Monoclinic MgGa2Te2Se2 from first principles

This crystal was derived from MgGa2Te4 (I-4; itself a constructed crystal) by replacing 50% of the Te by Se in an ordered pattern.

How was it computed?
The geometry is from PBEsol (our DFT code, 420 eV cutoff) under symmetry constraints. Single-point runs followed with the hybrid HSE06 (VASP). Values from the machine-learned potential SevenNet-0 and r2SCAN (our DFT code) follow a separate relaxation.

Computing times, on virtual CPUs of a shared AMD EPYC server
Method | k-points | One run
PBEsol (our DFT code) | 6×6×6 | 65 s on 1 CPU
r2SCAN (our DFT code) | 6×6×6 | 76 s on 1 CPU
MS1 (VASP) | 6×6×6 | not given
HSE06 (VASP) | 3×3×3 | not given
RS-DDH (VASP) | 3×3×3 | not given
SevenNet-0 | n/a | under 1 s on 1 CPU
One run is the wall time to compute the 7-atom cell from scratch, at fixed geometry with those k-points, plus any analysis of its bands, orbitals and charges, which differs between methods. One run of RS-DDH (VASP) leaves out the run for its permittivity.

Spin-orbit coupling is left out of the properties listed below, though the crystal holds Te.

Where are the atoms?
The crystal is monoclinic (C2). Its primitive cell in fractional coordinates:
a, b, c = 6.928, 6.928, 7.022 Å; α, β, γ = 128.52°, 130.23°, 73.39°
Mg 0.0129 0.0129 0
Ga 0.5023 0.5023 0
Ga 0.2426 0.7426 0.5
Se 0.4014 0.8679 0.9968
Se 0.871 0.4046 0.0032
Te 0.0945 0.1408 0.5155
Te 0.6253 0.579 0.4845

Mg has 2 Se at 2.60 and 2 Te at 2.80 Å; Ga has 2 Se at 2.44 and 2 Te at 2.61 to 2.62 Å.

What does the calculation predict?
Property | PBEsol | HSE06 | SevenNet-0 | r2SCAN
Band gap (eV) | 1.46 | 2.35 | n/a | 1.99
Formation energy (eV/atom) | −0.590 | n/a | −0.657 | −0.756
Volume per atom (Å³) | 28.21 | n/a | 29.26 | 29.11
Mean static permittivity | 11.1 | n/a | n/a | 9.6
Bulk modulus (GPa) | 33 | n/a | 27 | 34
Harmonic-mean hole mass (m_e) | n/a | n/a | n/a | 0.36

In PBEsol the gap is direct; the valence edge is mainly Te p and Se p.

What is known of its stability?
At 0 K, PBEsol finds no imaginary vibration at the zone centre. Its PBEsol energy of mixing from MgGa2Te4 and MgGa2Se4 in the I-4 structure is +9 meV/atom.